Relaxed structures from a DFT study of a Si dangling bond (backed by three O) near the interface of SiO2 on Si0.75Ge0.25(001) strained to Si

They can include metastable forms and reference structures, such as a clean host or a free molecule. Learned potentials proposed many of the starting structures, and made any amorphous part.

A reaction's end (Ge20H6O69Si113), relaxed in HSE06:
208
Lattice="10.8886 0 0 0 10.8886 0 0.5327 0.1803 30.2467" pbc="T T T"
O 2.829 8.191 0.179
O 8.331 2.712 0.276
Si 4.418 4.124 0.644
Si 1.672 7.096 0.614
Si 1.293 1.272 0.721
Si 3.947 9.314 0.65
Si 7.256 1.565 0.777
Si 7.471 7.38 0.786
Si 9.161 9.108 0.763
Si 9.448 3.778 0.858
Si 2.832 5.419 1.862
Si 2.828 0.029 1.986
Si 8.33 5.523 1.989
Si 0.107 8.198 1.979
Si 5.594 8.202 1.958
Si 5.686 2.768 2.061
Si 8.3 10.85 2.106
Si 0.059 2.603 2.185
Si 4.218 1.402 3.329
Si 1.514 4.068 3.322
Si 4.215 6.778 3.272
Si 7.004 4.147 3.406
Si 9.71 6.806 3.387
Si 1.478 9.546 3.356
Si 6.863 9.55 3.416
Si 9.621 1.278 3.526
Si 2.884 2.759 4.714
Si 2.88 8.17 4.662
Si 8.306 8.188 4.714
Si 8.319 2.756 4.783
Ge 0.152 5.407 4.763
Ge 5.541 5.445 4.751
Ge 0.13 10.818 4.846
Ge 5.514 10.911 4.791
Ge 1.544 6.831 6.134
Ge 6.952 6.84 6.148
Si 4.161 9.5 6.143
Ge 1.526 1.395 6.153
Ge 6.937 1.41 6.178
Si 4.196 4.077 6.161
Si 9.669 4.058 6.18
Si 9.614 9.475 6.195
Si 5.553 2.757 7.549
Si 2.876 5.444 7.543
Si 8.312 5.428 7.52
Si 5.549 8.194 7.528
Si 11.009 8.152 7.53
Si 2.851 10.871 7.531
Si 8.298 10.885 7.546
Si 11.019 2.725 7.557
Si 4.19 1.381 8.867
Si 9.641 1.37 8.913
Si 1.518 4.068 8.891
Si 6.956 4.082 8.895
Si 4.208 6.832 8.907
Si 9.656 6.79 8.877
Si 1.482 9.512 8.882
Si 6.921 9.534 8.891
Si 8.299 8.161 10.211
Si 2.886 2.738 10.263
Si 8.302 2.745 10.287
Ge 5.577 5.438 10.283
Ge 11.008 5.404 10.266
Si 2.852 8.2 10.269
Ge 5.529 10.91 10.265
Ge 10.998 10.858 10.288
Si 9.598 9.471 11.636
Ge 1.537 1.37 11.67
Ge 6.893 1.416 11.701
Si 4.221 4.067 11.683
Si 9.656 4.064 11.695
Ge 1.516 6.793 11.671
Ge 6.979 6.833 11.689
Si 4.164 9.568 11.674
Si 11.039 2.718 13.033
Si 10.936 8.108 13.001
Si 5.553 8.236 12.985
Si 8.227 10.818 12.977
Si 2.916 5.429 13.058
Si 8.335 5.43 13.085
Si 2.86 10.903 13.126
Si 5.533 2.783 13.153
Si 9.612 1.288 14.234
Si 1.421 9.434 14.309
Si 1.554 4.054 14.389
Si 4.267 6.887 14.359
Si 6.875 9.525 14.414
Si 6.974 4.136 14.487
Si 9.641 6.803 14.483
Si 4.179 1.419 14.55
Si 10.892 10.753 15.576
Si 8.372 2.649 15.672
Si 2.807 8.157 15.688
Ge 11.09 5.412 15.787
Ge 5.77 5.744 15.83
Si 8.256 8.212 15.789
Si 3.014 2.972 15.93
Ge 5.577 10.915 15.89
O 1.056 0.875 16.317
Si 10.069 3.622 16.947
Si 7.299 1.166 17.128
Si 4.201 4.6 17.062
Si 1.811 6.571 17.102
Si 3.959 9.609 17.084
Si 9.404 9.752 17.067
Si 0.797 2.015 17.436
O 2.304 2.628 17.424
Ge 6.931 7.179 17.499
O 3.023 5.604 17.627
O 8.366 10.907 17.621
H 3.026 10.535 17.781
O 5.02 3.982 18.325
H 9.623 4.007 18.297
O 6.806 2.025 18.423
O 1.092 7.211 18.412
O 9.986 8.959 18.379
Si 5.335 8.571 18.614
O 11.187 1.26 18.775
Si 6.316 3.413 19.091
O 7.541 4.481 19.145
Si 10.627 7.68 19.146
O 9.586 6.427 19.189
Si 8.009 6.029 19.381
O 5.924 9.866 19.453
O 4.759 7.546 19.766
Si 10.913 1.27 20.361
O 5.831 3.116 20.586
O 11.045 8.168 20.628
O 9.327 1.211 20.735
O 0.663 2.632 20.913
Si 5.634 10.425 20.949
O 4.64 0.803 21.009
O 7.752 6.325 20.969
O 0.693 10.804 20.959
O 3.251 2.986 21.242
Si 4.573 7.687 21.373
Si 4.708 2.357 21.454
Si 10.927 9.461 21.587
O 7.035 10.913 21.561
O 1.594 4.986 21.65
O 3.053 7.278 21.728
Si 8.589 0.267 21.837
Si 1.781 3.368 21.804
O 4.932 9.218 21.778
O 9.346 9.728 21.831
O 5.542 6.706 22.202
Si 7.03 6.125 22.411
Si 2.335 6.096 22.562
O 6.979 4.569 22.873
O 5.212 2.541 22.981
O 0.77 9.182 22.988
O 8.733 0.948 23.285
O 1.528 2.838 23.303
O 3.473 5.273 23.362
O 7.738 6.967 23.599
O 1.342 6.727 23.659
Si 6.2 3.508 23.825
H 1.967 3.253 24.05
Si 0.667 8.098 24.175
O 10.03 7.779 24.509
Si 8.088 1.215 24.731
O 7.205 2.567 24.662
O 5.328 4.351 24.897
Si 3.92 5.126 24.895
Si 8.596 7.238 24.943
O 7.184 10.818 25.169
O 1.382 8.671 25.484
O 2.74 4.224 25.555
O 4.062 6.575 25.575
O 9.319 1.462 25.746
O 8.747 5.841 25.761
O 7.95 8.382 25.899
O 5.438 8.837 25.97
H 2.847 10.63 26.12
Si 6.88 9.57 26.164
O 0.761 2.699 26.403
Si 4.542 7.669 26.666
Si 2.149 9.461 26.664
Si 10.155 2.248 26.873
Si 2.034 3.581 26.856
O 9.362 3.626 27.218
Si 8.979 5.206 27.231
O 3.239 8.408 27.282
O 3.125 2.642 27.582
O 5.306 4.162 27.666
O 6.918 10.197 27.664
O 1.622 4.789 27.832
O 5.393 6.843 27.78
O 1.081 9.965 27.773
O 10.187 6.038 27.947
O 5.366 1.46 28.001
O 10.342 1.192 28.094
O 7.607 5.385 28.056
Si 4.572 2.84 28.265
Si 6.027 5.46 28.34
Si 6.155 0.246 28.74
Si 0.582 5.54 28.807
Si 11.023 10.78 28.798
O 9.928 9.761 29.433
O 1.392 6.734 29.532
H 7.726 7.319 29.599
O 5.114 10.209 29.565
O 7.225 0.949 29.716
O 4.413 3.15 29.846
O 10.916 4.473 29.874
O 5.78 5.375 29.945
H 2.384 2.405 30.009
O 0.974 0.366 30.088

A reaction's end (Ge20H6O69Si113), relaxed in HSE06:
208
Lattice="10.8886 0 0 0 10.8886 0 0.5327 0.1803 30.2467" pbc="T T T"
O 2.826 8.184 0.101
O 8.307 2.717 0.279
Si 4.421 4.121 0.645
Si 1.668 7.09 0.621
Si 1.275 1.26 0.685
Si 3.942 9.309 0.655
Si 7.248 1.56 0.789
Si 9.428 3.787 0.843
Si 7.461 7.388 0.792
Si 9.141 9.126 0.771
Si 2.837 5.421 1.867
Si 2.805 0.026 1.973
Si 8.316 5.525 1.988
Si 0.099 8.207 1.97
Si 5.583 8.199 1.968
Si 5.675 2.763 2.067
Si 8.292 10.857 2.128
Si 0.049 2.602 2.156
Si 4.201 1.396 3.324
Si 1.502 4.065 3.309
Si 4.208 6.779 3.284
Si 6.993 4.149 3.407
Si 9.701 6.809 3.379
Si 1.467 9.547 3.356
Si 6.848 9.556 3.424
Si 9.621 1.292 3.526
Si 2.871 2.759 4.707
Si 2.869 8.173 4.666
Si 8.297 8.189 4.711
Si 8.312 2.762 4.783
Ge 0.142 5.407 4.754
Ge 5.535 5.444 4.758
Ge 0.123 10.824 4.846
Ge 5.497 10.914 4.795
Ge 1.532 6.831 6.131
Ge 6.946 6.843 6.15
Si 4.149 9.502 6.148
Ge 1.519 1.399 6.154
Ge 6.927 1.414 6.174
Si 4.183 4.075 6.157
Si 9.661 4.064 6.179
Si 9.604 9.48 6.191
Si 5.543 2.76 7.547
Si 2.865 5.445 7.54
Si 8.304 5.432 7.521
Si 5.54 8.197 7.528
Si 10.998 8.155 7.526
Si 2.841 10.876 7.534
Si 8.287 10.888 7.543
Si 11.01 2.729 7.556
Si 4.181 1.385 8.867
Si 9.63 1.374 8.91
Si 1.508 4.071 8.89
Si 6.945 4.086 8.893
Si 4.198 6.833 8.904
Si 9.647 6.796 8.877
Si 1.471 9.515 8.881
Si 6.911 9.538 8.891
Si 8.29 8.166 10.211
Si 2.877 2.742 10.262
Si 8.292 2.748 10.284
Ge 5.568 5.442 10.282
Ge 10.999 5.409 10.265
Si 2.842 8.203 10.266
Ge 5.52 10.914 10.265
Ge 10.987 10.862 10.286
Si 9.587 9.476 11.635
Ge 1.526 1.373 11.668
Ge 6.884 1.421 11.7
Si 4.211 4.071 11.682
Si 9.646 4.068 11.692
Ge 1.506 6.798 11.67
Ge 6.969 6.837 11.687
Si 4.154 9.571 11.672
Si 11.029 2.723 13.03
Si 10.926 8.113 12.999
Si 5.543 8.241 12.982
Si 8.218 10.823 12.977
Si 2.907 5.434 13.056
Si 8.325 5.434 13.083
Si 2.85 10.907 13.124
Si 5.524 2.788 13.152
Si 9.602 1.293 14.233
Si 1.411 9.44 14.307
Si 1.544 4.059 14.386
Si 4.258 6.891 14.357
Si 6.865 9.53 14.412
Si 4.17 1.424 14.547
Si 6.964 4.142 14.487
Si 9.631 6.808 14.481
Si 10.883 10.758 15.575
Si 8.363 2.654 15.672
Si 2.799 8.163 15.685
Ge 11.081 5.417 15.784
Ge 5.761 5.75 15.829
Si 8.245 8.217 15.786
Si 3.004 2.977 15.927
Ge 5.567 10.921 15.887
O 1.046 0.88 16.319
Si 10.06 3.627 16.946
Si 7.288 1.172 17.128
Si 4.192 4.605 17.059
Si 1.802 6.576 17.097
Si 3.949 9.616 17.081
Si 9.394 9.757 17.064
Si 0.789 2.021 17.437
O 2.296 2.634 17.421
Ge 6.922 7.187 17.497
O 3.013 5.608 17.621
O 8.355 10.912 17.617
H 3.014 10.543 17.774
O 5.009 3.984 18.32
H 9.615 4.013 18.296
O 6.796 2.03 18.423
O 1.083 7.217 18.404
O 9.976 8.963 18.373
Si 5.325 8.581 18.61
O 11.18 1.269 18.777
Si 6.306 3.419 19.09
O 7.531 4.488 19.136
Si 10.618 7.684 19.141
O 9.578 6.431 19.179
Si 8.002 6.035 19.377
O 5.915 9.876 19.447
O 4.749 7.556 19.759
Si 10.911 1.276 20.365
O 5.823 3.131 20.586
O 11.037 8.171 20.62
O 9.326 1.219 20.741
O 0.667 2.636 20.914
Si 5.629 10.434 20.946
O 4.64 0.815 21.008
O 7.748 6.33 20.964
O 0.689 10.806 20.955
O 3.25 2.995 21.265
Si 4.564 7.696 21.367
Si 4.709 2.366 21.463
Si 10.924 9.461 21.585
O 7.033 10.915 21.554
O 1.589 4.992 21.672
O 3.048 7.279 21.722
Si 8.586 0.268 21.837
Si 1.776 3.372 21.818
O 4.923 9.227 21.77
O 9.343 9.73 21.828
O 5.537 6.716 22.192
Si 7.025 6.139 22.407
Si 2.339 6.103 22.575
O 6.975 4.587 22.879
O 5.23 2.543 22.984
O 0.77 9.178 22.979
O 8.727 0.943 23.288
O 1.51 2.838 23.313
O 3.487 5.281 23.365
O 7.728 6.991 23.589
O 1.372 6.74 23.687
Si 6.207 3.517 23.831
H 1.96 3.236 24.061
Si 0.683 8.112 24.189
O 10.04 7.758 24.484
Si 8.092 1.226 24.735
O 7.229 2.59 24.664
O 5.326 4.343 24.908
Si 3.921 5.123 24.899
Si 8.596 7.264 24.927
O 7.161 10.852 25.182
O 1.374 8.716 25.495
O 2.732 4.229 25.555
O 4.078 6.567 25.593
O 9.334 1.453 25.744
O 8.696 5.879 25.773
O 7.973 8.429 25.87
O 5.452 8.821 25.972
Si 6.881 9.585 26.158
O 0.786 2.659 26.427
Si 1.983 9.986 26.378
Si 4.636 7.612 26.685
Si 10.155 2.261 26.869
Si 2.053 3.561 26.859
O 9.397 3.662 27.146
Si 9.016 5.231 27.216
O 3.355 8.266 27.457
O 3.17 2.647 27.567
O 0.887 10.053 27.64
O 5.397 4.122 27.683
O 5.556 6.792 27.74
O 6.926 10.181 27.671
O 1.646 4.755 27.858
O 10.244 6.065 27.89
O 5.383 1.44 28.02
O 7.704 5.339 28.145
O 10.25 1.28 28.158
Si 4.606 2.828 28.267
Si 6.119 5.411 28.362
H 3.373 8.328 28.423
Si 6.164 0.224 28.748
Si 0.597 5.541 28.789
Si 10.942 10.826 28.774
O 1.414 6.723 29.532
O 9.867 9.806 29.451
H 7.713 7.343 29.604
O 5.117 10.177 29.562
O 7.219 0.916 29.747
O 4.413 3.154 29.844
O 10.873 4.503 29.854
O 0.97 0.355 30.041
H 2.385 2.397 29.988
O 5.801 5.366 29.957
